Relaxed structures from a DFT study of the reaction O-HfCl3* + NH3 → O-HfCl2(NH2)* + HCl (co-reactant's ligand exchange; following O-H* + HfCl4 → O-HfCl3* + HCl; the grafted Hf is bonded to one O and one OH of the surface) on α-cristobalite SiO2(101) with 4.9 single silanols per nm²

They can include metastable forms and reference structures, such as a clean host or a free molecule. Learned potentials proposed many of the starting structures, and made any amorphous part.

A slab (Cl3H18HfNO64Si32), relaxed in r2SCAN+rVV10 with the first 40 atoms held:
119
Lattice="12.8567 0 0 -2.0524 12.6918 0 0 0 27.5" pbc="T T F"
H 7.08 2.814 6
H 3.353 5.987 6
H -0.375 9.16 6
H 8.755 12.333 6
H 1.73 0.184 6.474
H 10.859 3.357 6.474
H 7.132 6.53 6.474
H 3.405 9.703 6.474
O 5.86 1.102 7.332
O 2.133 4.275 7.332
O 11.262 7.448 7.332
O 7.535 10.621 7.332
Si 6.589 2.542 7.355
Si 2.862 5.715 7.355
Si -0.866 8.888 7.355
Si 8.264 12.061 7.355
Si 2.254 0.295 7.843
O 9.267 0.518 7.773
Si 11.383 3.467 7.843
O 5.539 3.691 7.773
Si 7.656 6.64 7.843
O 1.812 6.864 7.773
Si 3.929 9.813 7.843
O 10.941 10.037 7.773
O 0 2.816 7.898
O 9.129 5.989 7.898
O 5.402 9.162 7.898
O 1.675 12.335 7.898
Si 5.232 0.017 8.345
O 2.383 1.84 8.29
Si 1.505 3.19 8.345
O 11.512 5.013 8.29
Si 10.634 6.363 8.345
O 7.785 8.186 8.29
Si 6.907 9.536 8.345
O 4.058 11.358 8.29
O 7.806 2.577 8.414
O 4.078 5.75 8.414
O 0.351 8.923 8.414
O 9.481 12.096 8.414
Si 1.65 8.064 8.846
Si 9.107 1.721 8.855
O 10.407 2.677 8.864
Si 5.377 4.89 8.851
O 6.678 5.849 8.863
O 2.952 9.02 8.865
Si 10.784 11.237 8.859
O -0.776 12.198 8.861
O 5.212 0.671 9.822
O 1.513 3.863 9.804
O 10.652 7.01 9.822
O 6.919 10.181 9.823
O 5.191 4.295 10.341
O 1.456 7.462 10.333
O 8.929 1.159 10.364
O 10.639 10.665 10.366
O 0.061 2.216 11.236
Si 0.833 3.64 11.242
Si 4.542 0.475 11.276
O 9.171 5.387 11.251
Si 9.971 6.797 11.264
O 5.439 8.573 11.276
Si 6.248 9.976 11.271
O 1.7 11.754 11.291
O 3.556 1.7 11.633
O -0.191 4.85 11.559
O 8.968 8.023 11.58
O 5.241 11.202 11.583
Si 9.408 1.394 11.897
Si 5.662 4.54 11.873
Si 1.922 7.703 11.86
Si 11.087 10.904 11.911
O 7.128 3.931 12.142
O 3.391 7.093 12.14
O 10.875 0.795 12.169
O 5.796 6.121 12.173
O 2.043 9.272 12.203
O -0.305 10.308 12.238
O -1.669 12.479 12.246
O 9.509 2.962 12.258
O 2.001 3.707 12.349
O 5.742 0.489 12.365
Si 12.429 1.172 12.387
Si 8.668 4.335 12.385
O 11.128 6.819 12.398
Si 4.942 7.471 12.356
O 7.41 10 12.394
Si 1.26 10.676 12.427
Si -0.408 5.945 12.734
Si 8.736 9.133 12.741
Si 5.009 12.34 12.706
O 8.351 0.604 12.849
Si 3.303 2.841 12.767
O 4.599 3.811 12.846
O 0.866 6.949 12.835
O 10.005 10.13 12.838
O -0.173 1.863 13.838
O 8.887 5.017 13.847
O 5.136 8.062 13.863
O 1.697 11.247 13.864
O -0.734 5.206 14.144
O 8.368 8.4 14.145
O 4.659 11.585 14.14
H 0.736 1.827 14.174
O 2.859 2.209 14.183
H 9.778 4.949 14.216
H 6.039 8.173 14.193
H -0.355 4.332 14.297
H 8.753 7.536 14.325
H 3.518 1.779 14.761
H 1.919 8.612 14.825
H 3.57 8.633 14.813
H 5.367 11.39 14.775
N 2.739 8.981 15.298
Hf 2.735 11.298 15.541
Cl 5.07 0.977 15.888
H 2.76 8.576 16.229
Cl 4.661 10.666 16.902
Cl 0.991 10.991 17.065

A slab (Cl3H18HfNO64Si32), relaxed in r2SCAN+rVV10 with the first 40 atoms held:
119
Lattice="12.8567 0 0 -2.0524 12.6918 0 0 0 27.5" pbc="T T F"
H 7.08 2.814 6
H 3.353 5.987 6
H -0.375 9.16 6
H 8.755 12.333 6
H 1.73 0.184 6.474
H 10.859 3.357 6.474
H 7.132 6.53 6.474
H 3.405 9.703 6.474
O 5.86 1.102 7.332
O 2.133 4.275 7.332
O 11.262 7.448 7.332
O 7.535 10.621 7.332
Si 6.589 2.542 7.355
Si 2.862 5.715 7.355
Si -0.866 8.888 7.355
Si 8.264 12.061 7.355
Si 2.254 0.295 7.843
O 9.267 0.518 7.773
Si 11.383 3.467 7.843
O 5.539 3.691 7.773
Si 7.656 6.64 7.843
O 1.812 6.864 7.773
Si 3.929 9.813 7.843
O 10.941 10.037 7.773
O 0 2.816 7.898
O 9.129 5.989 7.898
O 5.402 9.162 7.898
O 1.675 12.335 7.898
Si 5.232 0.017 8.345
O 2.383 1.84 8.29
Si 1.505 3.19 8.345
O 11.512 5.013 8.29
Si 10.634 6.363 8.345
O 7.785 8.186 8.29
Si 6.907 9.536 8.345
O 4.058 11.358 8.29
O 7.806 2.577 8.414
O 4.078 5.75 8.414
O 0.351 8.923 8.414
O 9.481 12.096 8.414
Si 1.645 8.064 8.847
Si 9.104 1.717 8.86
O 10.407 2.672 8.866
Si 5.377 4.895 8.858
O 6.683 5.846 8.863
O 2.953 9.015 8.866
Si 10.784 11.238 8.854
O -0.775 12.199 8.861
O 5.213 0.657 9.829
O 1.522 3.843 9.813
O 10.642 6.994 9.829
O 6.988 10.176 9.82
O 1.399 7.477 10.329
O 8.909 1.15 10.368
O 5.183 4.367 10.376
O 10.632 10.661 10.355
O 0.055 2.171 11.214
Si 0.836 3.59 11.243
O 5.53 8.46 11.152
Si 6.318 9.873 11.245
Si 4.566 0.411 11.286
O 9.235 5.305 11.269
Si 9.993 6.741 11.28
O 1.712 11.697 11.276
O -0.188 4.791 11.575
O 8.965 7.937 11.629
O 5.263 11.061 11.557
O 3.596 1.63 11.693
Si 9.38 1.328 11.912
Si 5.644 4.57 11.919
Si 1.905 7.673 11.85
Si 11.083 10.884 11.898
O 3.386 7.047 11.998
O 10.865 0.754 12.149
O 7.114 3.958 12.152
O 2.046 9.236 12.226
O -0.313 10.27 12.206
O 9.439 2.881 12.338
Si 4.903 7.499 12.296
O -1.661 12.456 12.251
O 5.781 0.361 12.359
Si 12.416 1.138 12.369
O 1.997 3.619 12.36
Si 8.665 4.297 12.412
O 5.75 6.128 12.351
O 11.162 6.783 12.395
O 7.425 9.884 12.416
Si 1.246 10.629 12.412
Si -0.39 5.897 12.746
Si 5.031 12.183 12.687
O 8.358 0.461 12.847
Si 3.317 2.796 12.792
O 0.895 6.878 12.831
Si 8.783 9.065 12.787
O 10.002 10.124 12.819
O 4.592 3.786 12.861
O 5.036 8.393 13.658
O -0.204 1.84 13.821
O 8.867 5.001 13.866
H 4.931 10.333 13.937
O 1.645 11.252 13.852
O 4.682 11.277 14.068
H 0.695 1.784 14.178
O 2.897 2.193 14.236
H 9.774 5.035 14.2
O -0.733 5.155 14.152
O 8.66 8.387 14.247
H -0.389 4.263 14.28
H 8.465 7.445 14.287
H 4.404 8.237 14.381
H 3.6 1.817 14.788
Cl 5.538 1.055 15.439
Hf 2.777 11.414 15.426
Cl 2.965 9.007 15.772
H 5.16 10.503 16.87
N 4.553 11.303 17.009
H 5.124 12.142 16.994
Cl 1.186 11.743 17.114
H 4.162 11.217 17.943

A slab (Cl3H18HfNO64Si32), relaxed in r2SCAN+rVV10 with the first 40 atoms held:
119
Lattice="12.8567 0 0 -2.0524 12.6918 0 0 0 27.5" pbc="T T F"
H 7.08 2.814 6
H 3.353 5.987 6
H -0.375 9.16 6
H 8.755 12.333 6
H 1.73 0.184 6.474
H 10.859 3.357 6.474
H 7.132 6.53 6.474
H 3.405 9.703 6.474
O 5.86 1.102 7.332
O 2.133 4.275 7.332
O 11.262 7.448 7.332
O 7.535 10.621 7.332
Si 6.589 2.542 7.355
Si 2.862 5.715 7.355
Si -0.866 8.888 7.355
Si 8.264 12.061 7.355
Si 2.254 0.295 7.843
O 9.267 0.518 7.773
Si 11.383 3.467 7.843
O 5.539 3.691 7.773
Si 7.656 6.64 7.843
O 1.812 6.864 7.773
Si 3.929 9.813 7.843
O 10.941 10.037 7.773
O 0 2.816 7.898
O 9.129 5.989 7.898
O 5.402 9.162 7.898
O 1.675 12.335 7.898
Si 5.232 0.017 8.345
O 2.383 1.84 8.29
Si 1.505 3.19 8.345
O 11.512 5.013 8.29
Si 10.634 6.363 8.345
O 7.785 8.186 8.29
Si 6.907 9.536 8.345
O 4.058 11.358 8.29
O 7.806 2.577 8.414
O 4.078 5.75 8.414
O 0.351 8.923 8.414
O 9.481 12.096 8.414
Si 1.645 8.063 8.847
Si 10.776 11.238 8.846
Si 9.106 1.719 8.851
O 10.41 2.672 8.864
Si 5.38 4.896 8.853
O 6.682 5.85 8.864
O 2.952 9.016 8.867
O -0.774 12.19 8.866
O 5.252 0.639 9.84
O 1.535 3.801 9.838
O 10.673 7.016 9.816
O 6.946 10.154 9.835
O 8.916 1.143 10.347
O 1.412 7.463 10.328
O 10.534 10.661 10.329
O 5.209 4.348 10.364
O 9.319 5.272 11.211
Si 4.644 0.37 11.311
O 0.151 2.113 11.31
Si 0.916 3.539 11.3
Si 10.041 6.722 11.266
O 5.522 8.48 11.267
Si 6.332 9.883 11.298
O 1.818 11.64 11.272
O 8.978 7.873 11.64
O 3.622 1.56 11.703
O -0.118 4.724 11.654
O 5.31 11.081 11.656
Si 1.951 7.626 11.842
Si 11.088 10.791 11.841
Si 9.448 1.319 11.866
Si 5.731 4.532 11.887
O -0.291 10.147 11.912
O 10.915 0.665 12.04
O 3.424 6.979 11.966
O 7.211 3.927 12.081
O 2.092 9.186 12.24
O 9.581 2.875 12.279
O 5.805 6.082 12.345
Si 4.926 7.437 12.346
Si 1.222 10.543 12.301
O -1.622 12.342 12.291
O 5.826 0.374 12.417
Si 12.452 1.029 12.374
O 2.098 3.569 12.403
Si 8.762 4.265 12.356
O 11.217 6.755 12.373
O 7.495 9.876 12.414
O 8.414 0.548 12.836
Si 3.432 2.744 12.797
O 4.716 3.714 12.838
Si -0.347 5.878 12.771
O 0.951 6.841 12.84
Si 8.81 9.005 12.797
O 10.076 10.011 12.814
Si 5.108 12.223 12.78
O -0.18 1.712 13.841
O 8.945 4.971 13.813
O 5 8.229 13.771
O 1.317 11.165 13.791
H 9.846 4.991 14.166
O -0.723 5.193 14.198
O 8.636 8.326 14.248
O 4.89 11.549 14.246
O 3.284 2.157 14.306
H 8.588 7.366 14.291
H 5.02 10.594 14.311
H -0.295 4.359 14.417
H -0.156 1.125 14.606
H 2.419 1.834 14.586
H 4.729 7.776 14.573
H 4.399 0.871 15.323
H 3.467 12.348 15.407
Cl -0.743 9.459 15.607
Hf 0.953 11.09 15.661
N 4.665 0.026 15.833
Cl 1.577 0.205 16.357
H 4.895 0.299 16.783
Cl 2.536 9.817 16.872

A slab (Cl3H18HfNO64Si32), relaxed in r2SCAN+rVV10 with the first 40 atoms held:
119
Lattice="12.8567 0 0 -2.0524 12.6918 0 0 0 27.5" pbc="T T F"
H 7.08 2.814 6
H 3.353 5.987 6
H -0.375 9.16 6
H 8.755 12.333 6
H 1.73 0.184 6.474
H 10.859 3.357 6.474
H 7.132 6.53 6.474
H 3.405 9.703 6.474
O 5.86 1.102 7.332
O 2.133 4.275 7.332
O 11.262 7.448 7.332
O 7.535 10.621 7.332
Si 6.589 2.542 7.355
Si 2.862 5.715 7.355
Si -0.866 8.888 7.355
Si 8.264 12.061 7.355
Si 2.254 0.294 7.843
O 9.266 0.518 7.774
Si 11.383 3.467 7.843
O 5.539 3.691 7.774
Si 7.656 6.64 7.843
O 1.812 6.864 7.774
Si 3.929 9.813 7.843
O 10.942 10.037 7.774
O 0 2.816 7.898
O 9.129 5.989 7.898
O 5.402 9.162 7.898
O 1.675 12.335 7.898
Si 5.232 0.017 8.345
O 2.383 1.84 8.29
Si 1.505 3.19 8.345
O 11.512 5.013 8.29
Si 10.634 6.363 8.345
O 7.785 8.186 8.29
Si 6.907 9.536 8.345
O 4.058 11.358 8.29
O 7.806 2.577 8.414
O 4.078 5.75 8.414
O 0.351 8.923 8.414
O 9.48 12.096 8.414
Si 1.65 8.065 8.846
Si 9.107 1.719 8.855
O 10.407 2.676 8.864
Si 5.377 4.89 8.852
O 6.677 5.849 8.864
O 2.953 9.02 8.865
Si 10.784 11.238 8.858
O -0.776 12.199 8.861
O 5.215 0.673 9.82
O 1.514 3.863 9.804
O 10.642 7.009 9.825
O 6.92 10.186 9.821
O 5.191 4.295 10.342
O 1.458 7.466 10.335
O 8.93 1.145 10.359
O 10.642 10.661 10.363
O 0.054 2.228 11.242
Si 0.836 3.646 11.244
Si 4.547 0.478 11.275
O 9.174 5.394 11.276
Si 9.973 6.803 11.275
O 5.453 8.569 11.272
Si 6.25 9.978 11.267
O 1.705 11.758 11.289
O 3.56 1.702 11.631
O -0.179 4.863 11.563
O 8.976 8.032 11.602
O 5.235 11.197 11.581
Si 9.414 1.383 11.889
Si 5.668 4.536 11.872
Si 1.933 7.709 11.859
Si -1.757 10.909 11.904
O 7.133 3.923 12.139
O 3.402 7.096 12.134
O 10.881 0.782 12.163
O 9.516 2.953 12.238
O 5.803 6.117 12.174
O 2.058 9.278 12.2
O -0.296 10.307 12.233
O -1.651 12.486 12.225
O 5.746 0.492 12.365
Si 12.432 1.17 12.384
O 2.005 3.707 12.351
Si 8.673 4.321 12.392
O 11.139 6.831 12.401
Si 4.954 7.469 12.353
O 7.413 10.013 12.389
Si 1.269 10.678 12.424
Si -0.397 5.959 12.737
Si 8.741 9.158 12.747
Si 5.012 12.338 12.702
O 8.358 0.595 12.845
Si 3.307 2.842 12.767
O 4.603 3.81 12.846
O 0.879 6.96 12.839
O 10.015 10.148 12.838
O -0.173 1.841 13.842
O 8.886 4.963 13.87
O 5.147 8.064 13.858
O 1.703 11.251 13.863
O 4.661 11.585 14.138
H 0.736 1.805 14.179
O 2.866 2.207 14.184
H 9.78 4.912 14.23
O -0.725 5.227 14.151
H 6.05 8.167 14.192
O 8.358 8.463 14.167
H -0.315 4.374 14.331
H 8.846 7.689 14.46
H 3.529 1.782 14.761
H 1.932 8.614 14.822
H 3.584 8.641 14.801
H 5.372 11.38 14.767
N 2.754 8.987 15.29
Hf 2.746 11.302 15.536
Cl 5.078 0.98 15.893
H 2.783 8.582 16.221
Cl 4.672 10.668 16.9
Cl 1.004 10.99 17.065

A slab (Cl3H15HfO64Si32), relaxed in r2SCAN+rVV10 with the first 40 atoms held:
115
Lattice="12.8567 0 0 -2.0524 12.6918 0 0 0 27.5" pbc="T T F"
H 7.08 2.814 6
H 3.353 5.987 6
H -0.375 9.16 6
H 8.755 12.333 6
H 1.73 0.184 6.474
H 10.859 3.357 6.474
H 7.132 6.53 6.474
H 3.405 9.703 6.474
O 5.86 1.102 7.332
O 2.133 4.275 7.332
O 11.262 7.448 7.332
O 7.535 10.621 7.332
Si 6.589 2.542 7.355
Si 2.862 5.715 7.355
Si -0.866 8.888 7.355
Si 8.264 12.061 7.355
Si 2.254 0.294 7.843
O 9.266 0.518 7.774
Si 11.383 3.467 7.843
O 5.539 3.691 7.774
Si 7.656 6.64 7.843
O 1.812 6.864 7.774
Si 3.929 9.813 7.843
O 10.942 10.037 7.774
O 0 2.816 7.898
O 9.129 5.989 7.898
O 5.402 9.162 7.898
O 1.675 12.335 7.898
Si 5.232 0.017 8.345
O 2.383 1.84 8.29
Si 1.505 3.19 8.345
O 11.512 5.013 8.29
Si 10.634 6.363 8.345
O 7.785 8.186 8.29
Si 6.907 9.536 8.345
O 4.058 11.358 8.29
O 7.806 2.577 8.414
O 4.078 5.75 8.414
O 0.351 8.923 8.414
O 9.48 12.096 8.414
Si 5.379 4.895 8.849
Si 10.777 11.239 8.85
Si 9.102 1.718 8.854
O 10.409 2.669 8.864
O 6.682 5.848 8.866
Si 1.646 8.067 8.856
O 2.957 9.011 8.865
O -0.773 12.19 8.865
O 5.297 0.667 9.817
O 10.665 6.998 9.826
O 6.931 10.142 9.841
O 1.553 3.776 9.852
O 8.881 1.146 10.347
O 10.548 10.68 10.343
O 5.186 4.339 10.354
O 1.41 7.521 10.359
O 1.883 11.549 11.118
Si 4.648 0.306 11.241
O 0.07 2.097 11.244
O 9.287 5.26 11.223
Si 0.898 3.485 11.296
Si 10.032 6.7 11.276
O 5.545 8.449 11.299
Si 6.331 9.87 11.313
O 3.554 1.447 11.601
O -0.083 4.706 11.662
O 8.988 7.867 11.654
O 5.296 11.054 11.68
Si 9.395 1.302 11.875
Si 5.691 4.495 11.882
Si 1.924 7.668 11.888
Si 11.085 10.832 11.861
O 10.86 0.647 12.029
O 3.399 7.024 12.005
O -0.282 10.223 11.96
O 7.173 3.904 12.076
O 9.536 2.858 12.295
Si 1.245 10.613 12.287
O -1.661 12.381 12.322
O 5.784 0.361 12.385
Si 12.384 1.053 12.364
O 2.059 3.409 12.436
Si 8.721 4.249 12.363
O 5.736 6.03 12.38
O 11.211 6.708 12.381
Si 4.917 7.425 12.377
O 2.048 9.213 12.358
O 7.509 9.877 12.413
Si 3.424 2.602 12.71
O 8.362 0.526 12.844
O 4.666 3.625 12.791
Si -0.343 5.845 12.783
Si 8.826 9.01 12.801
O 10.094 10.013 12.827
Si 5.053 12.203 12.796
O 0.927 6.844 12.859
O 1.384 11.48 13.643
O 12.549 1.799 13.801
O 8.876 4.96 13.82
O 5.04 8.195 13.808
O 3.395 1.834 14.185
H 9.762 4.97 14.204
O -0.691 5.135 14.203
O 4.717 11.552 14.242
H -0.386 4.229 14.326
H 8.496 7.396 14.303
O 8.68 8.34 14.261
H 4.973 10.637 14.394
H 0.081 1.296 14.529
H 4.781 7.737 14.609
H 3.953 2.29 14.842
Hf 1.58 12.385 15.327
Cl 1.467 0.151 16.11
Cl 5.294 1.136 16.259
Cl 2.073 10.525 16.628

A slab (Cl2H17HfNO64Si32), relaxed in r2SCAN+rVV10 with the first 40 atoms held:
117
Lattice="12.8567 0 0 -2.0524 12.6918 0 0 0 27.5" pbc="T T F"
H 7.08 2.814 6
H 3.353 5.987 6
H -0.375 9.16 6
H 8.755 12.333 6
H 1.73 0.184 6.474
H 10.859 3.357 6.474
H 7.132 6.53 6.474
H 3.405 9.703 6.474
O 5.86 1.102 7.332
O 2.133 4.275 7.332
O 11.262 7.448 7.332
O 7.535 10.621 7.332
Si 6.589 2.542 7.355
Si 2.862 5.715 7.355
Si -0.866 8.888 7.355
Si 8.264 12.061 7.355
Si 2.254 0.295 7.843
O 9.267 0.518 7.773
Si 11.383 3.467 7.843
O 5.539 3.691 7.773
Si 7.656 6.64 7.843
O 1.812 6.864 7.773
Si 3.929 9.813 7.843
O 10.941 10.037 7.773
O 0 2.816 7.898
O 9.129 5.989 7.898
O 5.402 9.162 7.898
O 1.675 12.335 7.898
Si 5.232 0.017 8.345
O 2.383 1.84 8.29
Si 1.505 3.19 8.345
O 11.512 5.013 8.29
Si 10.634 6.363 8.345
O 7.785 8.186 8.29
Si 6.907 9.536 8.345
O 4.058 11.358 8.29
O 7.806 2.577 8.414
O 4.078 5.75 8.414
O 0.351 8.923 8.414
O 9.481 12.096 8.414
Si 1.646 8.062 8.846
Si 9.106 1.719 8.853
O 10.407 2.675 8.864
Si 5.377 4.894 8.853
O 6.681 5.848 8.863
O 2.951 9.017 8.866
Si 10.783 11.238 8.851
O -0.774 12.196 8.862
O 5.244 0.66 9.826
O 1.535 3.835 9.82
O 10.638 7.003 9.826
O 6.933 10.169 9.831
O 1.418 7.453 10.322
O 10.617 10.66 10.348
O 8.925 1.14 10.354
O 5.185 4.336 10.357
O 0.073 2.174 11.226
O 5.511 8.484 11.244
Si 4.574 0.426 11.271
Si 0.863 3.587 11.26
O 9.219 5.347 11.282
Si 9.997 6.77 11.287
Si 6.301 9.895 11.286
O 1.764 11.689 11.26
O 3.574 1.631 11.634
O -0.157 4.792 11.591
O 8.984 7.976 11.639
O 5.264 11.095 11.639
Si 1.931 7.649 11.84
Si 9.425 1.354 11.882
Si 5.67 4.529 11.891
Si -1.747 10.882 11.877
O 3.402 7.008 12.018
O 10.891 0.741 12.131
O 7.139 3.904 12.107
O -0.283 10.249 12.127
O 2.085 9.216 12.19
O -1.618 12.452 12.231
O 9.516 2.915 12.266
O 5.783 6.088 12.31
Si 4.919 7.451 12.343
O 5.768 0.437 12.378
Si 12.443 1.124 12.368
O 2.016 3.603 12.39
Si 8.678 4.292 12.392
O 11.179 6.79 12.387
O 7.449 9.924 12.417
Si 1.272 10.601 12.363
Si 5.039 12.278 12.701
O 8.37 0.552 12.833
Si 3.34 2.762 12.787
O 4.627 3.745 12.842
Si -0.377 5.905 12.75
O 0.909 6.888 12.834
Si 8.806 9.107 12.796
O 10.046 10.139 12.83
O -0.19 1.801 13.831
O 5.089 8.245 13.751
O 1.627 11.193 13.821
O 8.818 4.931 13.877
H 0.693 1.71 14.214
O 3.018 2.1 14.219
H 9.712 5.069 14.216
O -0.721 5.182 14.164
O 4.656 11.594 14.176
H -0.368 4.299 14.316
O 8.711 8.462 14.271
H 8.14 7.701 14.399
H 5.169 10.814 14.441
H 4.573 8.03 14.533
H 3.76 1.65 14.703
H 5.949 1.314 15.18
Hf 2.638 11.564 15.423
N 5.138 0.869 15.592
Cl 3.849 9.737 16.385
H 4.913 1.359 16.45
Cl 0.933 11.697 17.007

A slab (Cl2H17HfNO64Si32), relaxed in r2SCAN+rVV10 with the first 40 atoms held:
117
Lattice="12.8567 0 0 -2.0524 12.6918 0 0 0 27.5" pbc="T T F"
H 7.08 2.814 6
H 3.353 5.987 6
H -0.375 9.16 6
H 8.755 12.333 6
H 1.73 0.184 6.474
H 10.859 3.357 6.474
H 7.132 6.53 6.474
H 3.405 9.703 6.474
O 5.86 1.102 7.332
O 2.133 4.275 7.332
O 11.262 7.448 7.332
O 7.535 10.621 7.332
Si 6.589 2.542 7.355
Si 2.862 5.715 7.355
Si -0.866 8.888 7.355
Si 8.264 12.061 7.355
Si 2.254 0.295 7.843
O 9.267 0.518 7.773
Si 11.383 3.467 7.843
O 5.539 3.691 7.773
Si 7.656 6.64 7.843
O 1.812 6.864 7.773
Si 3.929 9.813 7.843
O 10.941 10.037 7.773
O 0 2.816 7.898
O 9.129 5.989 7.898
O 5.402 9.162 7.898
O 1.675 12.335 7.898
Si 5.232 0.017 8.345
O 2.383 1.84 8.29
Si 1.505 3.19 8.345
O 11.512 5.013 8.29
Si 10.634 6.363 8.345
O 7.785 8.186 8.29
Si 6.907 9.536 8.345
O 4.058 11.358 8.29
O 7.806 2.577 8.414
O 4.078 5.75 8.414
O 0.351 8.923 8.414
O 9.481 12.096 8.414
Si 1.644 8.062 8.846
Si 9.107 1.72 8.855
O 10.408 2.675 8.864
Si 5.375 4.894 8.864
O 6.681 5.845 8.864
O 2.953 9.014 8.867
Si 10.783 11.238 8.854
O -0.774 12.197 8.861
O 5.222 0.662 9.833
O 1.526 3.861 9.802
O 10.647 6.999 9.826
O 6.978 10.139 9.835
O 1.39 7.464 10.322
O 8.926 1.156 10.362
O 5.172 4.371 10.385
O 10.621 10.669 10.356
O 0.111 2.153 11.2
Si 0.86 3.59 11.237
O 9.209 5.322 11.246
O 5.502 8.466 11.246
O 1.745 11.653 11.223
Si 4.571 0.383 11.282
Si 9.987 6.746 11.272
Si 6.317 9.866 11.272
O -0.19 4.764 11.581
O 8.971 7.95 11.619
O 5.285 11.081 11.551
O 3.574 1.565 11.732
Si 1.894 7.645 11.844
Si 9.407 1.356 11.9
Si 5.63 4.538 11.936
Si 11.087 10.882 11.895
O 3.37 7.008 11.994
O 10.891 0.783 12.145
O 7.113 3.948 12.14
O 2.045 9.204 12.226
O -0.305 10.261 12.171
O 9.464 2.912 12.316
O 2.041 3.642 12.329
O -1.651 12.448 12.269
O 5.766 0.337 12.385
Si 12.446 1.147 12.368
Si 8.659 4.309 12.396
O 5.716 6.091 12.406
O 11.153 6.762 12.39
Si 4.873 7.465 12.351
O 7.434 9.888 12.434
Si 1.258 10.607 12.371
Si -0.403 5.874 12.745
Si 5.067 12.204 12.68
O 8.374 0.502 12.822
Si 3.303 2.753 12.815
O 0.881 6.859 12.829
Si 8.793 9.063 12.793
O 10.016 10.118 12.826
O 4.605 3.712 12.875
O 4.956 8.334 13.738
O -0.164 1.87 13.807
O 8.858 5.025 13.845
O 1.652 11.258 13.795
H 0.767 1.917 14.091
H 4.949 10.411 14.067
O 4.722 11.361 14.076
O 2.769 2.191 14.229
H 9.755 5.02 14.204
O -0.741 5.135 14.154
O 8.671 8.365 14.242
H -0.437 4.226 14.264
H 8.531 7.413 14.273
H 4.65 7.947 14.563
H 3.129 1.498 14.832
Hf 2.772 11.914 15.24
Cl 6.057 1.249 15.485
N 3.241 0.141 16.133
H 0.247 12.458 16.102
Cl 3.315 10.087 16.616
H 3.314 0.771 16.922

A slab (Cl2H17HfNO64Si32), relaxed in r2SCAN+rVV10 with the first 40 atoms held:
117
Lattice="12.8567 0 0 -2.0524 12.6918 0 0 0 27.5" pbc="T T F"
H 7.08 2.814 6
H 3.353 5.987 6
H -0.375 9.16 6
H 8.755 12.333 6
H 1.73 0.184 6.474
H 10.859 3.357 6.474
H 7.132 6.53 6.474
H 3.405 9.703 6.474
O 5.86 1.102 7.332
O 2.133 4.275 7.332
O 11.262 7.448 7.332
O 7.535 10.621 7.332
Si 6.589 2.542 7.355
Si 2.862 5.715 7.355
Si -0.866 8.888 7.355
Si 8.264 12.061 7.355
Si 2.254 0.295 7.843
O 9.267 0.518 7.773
Si 11.383 3.467 7.843
O 5.539 3.691 7.773
Si 7.656 6.64 7.843
O 1.812 6.864 7.773
Si 3.929 9.813 7.843
O 10.941 10.037 7.773
O 0 2.816 7.898
O 9.129 5.989 7.898
O 5.402 9.162 7.898
O 1.675 12.335 7.898
Si 5.232 0.017 8.345
O 2.383 1.84 8.29
Si 1.505 3.19 8.345
O 11.512 5.013 8.29
Si 10.634 6.363 8.345
O 7.785 8.186 8.29
Si 6.907 9.536 8.345
O 4.058 11.358 8.29
O 7.806 2.577 8.414
O 4.078 5.75 8.414
O 0.351 8.923 8.414
O 9.481 12.096 8.414
Si 1.645 8.062 8.845
Si 9.106 1.719 8.856
O 10.408 2.674 8.864
Si 5.378 4.895 8.856
O 6.682 5.847 8.863
O 2.951 9.016 8.866
Si 10.782 11.238 8.851
O -0.774 12.196 8.862
O 5.231 0.653 9.833
O 1.531 3.834 9.819
O 10.648 7.004 9.824
O 6.961 10.163 9.829
O 1.404 7.453 10.319
O 10.61 10.66 10.347
O 8.92 1.151 10.362
O 5.184 4.36 10.369
O 0.077 2.156 11.222
O 5.503 8.484 11.218
Si 4.578 0.408 11.286
Si 0.856 3.575 11.256
O 9.237 5.32 11.256
Si 9.999 6.752 11.276
Si 6.308 9.888 11.272
O 1.741 11.684 11.266
O -0.169 4.773 11.594
O 8.974 7.947 11.629
O 5.278 11.097 11.592
O 3.588 1.618 11.677
Si 1.918 7.644 11.837
Si 9.405 1.346 11.899
Si 5.665 4.558 11.906
Si 11.089 10.87 11.881
O 3.393 7.008 12.001
O 10.88 0.745 12.136
O 7.136 3.941 12.12
O -0.304 10.237 12.135
O 2.065 9.21 12.196
O -1.639 12.438 12.25
O 9.491 2.904 12.304
O 5.768 6.114 12.345
Si 4.901 7.476 12.333
O 5.768 0.388 12.391
Si 12.431 1.118 12.369
O 2.013 3.593 12.38
Si 8.681 4.299 12.393
O 11.174 6.779 12.385
O 7.439 9.894 12.421
Si 1.251 10.593 12.366
Si -0.384 5.891 12.748
Si 5.045 12.232 12.71
O 8.364 0.523 12.839
Si 3.346 2.777 12.792
O 0.904 6.871 12.83
Si 8.793 9.071 12.791
O 10.024 10.118 12.825
O 4.621 3.766 12.851
O 5.025 8.326 13.718
O -0.196 1.806 13.829
O 1.594 11.185 13.83
O 8.856 4.994 13.853
O 4.688 11.433 14.124
H 0.695 1.739 14.197
O 2.984 2.157 14.243
H 9.754 5.037 14.207
O -0.732 5.171 14.164
H 5.049 10.532 14.194
H -0.378 4.288 14.316
H 8.394 7.484 14.311
O 8.692 8.396 14.253
H 4.55 8.079 14.518
H 3.703 1.905 14.843
Hf 2.639 11.585 15.396
Cl 5.596 1.086 15.763
Cl 3.596 9.614 16.34
H 0.151 11.498 16.428
N 1.08 11.856 16.61
H 1.082 12.306 17.515
